Relaxed crystal structures

CePd2As2 (P4/nmm), relaxed in PBE:
{"group": "P4/nmm", "origin": 2, "cell": {"a": 4.46, "c": 9.835}, "sites": [["Ce", "2c", 0.25, 0.25, 0.2486], ["Pd", "2b", 0.75, 0.25, 0.5], ["Pd", "2c", 0.25, 0.25, 0.8806], ["As", "2a", 0.75, 0.25, 0], ["As", "2c", 0.25, 0.25, 0.6315]]}
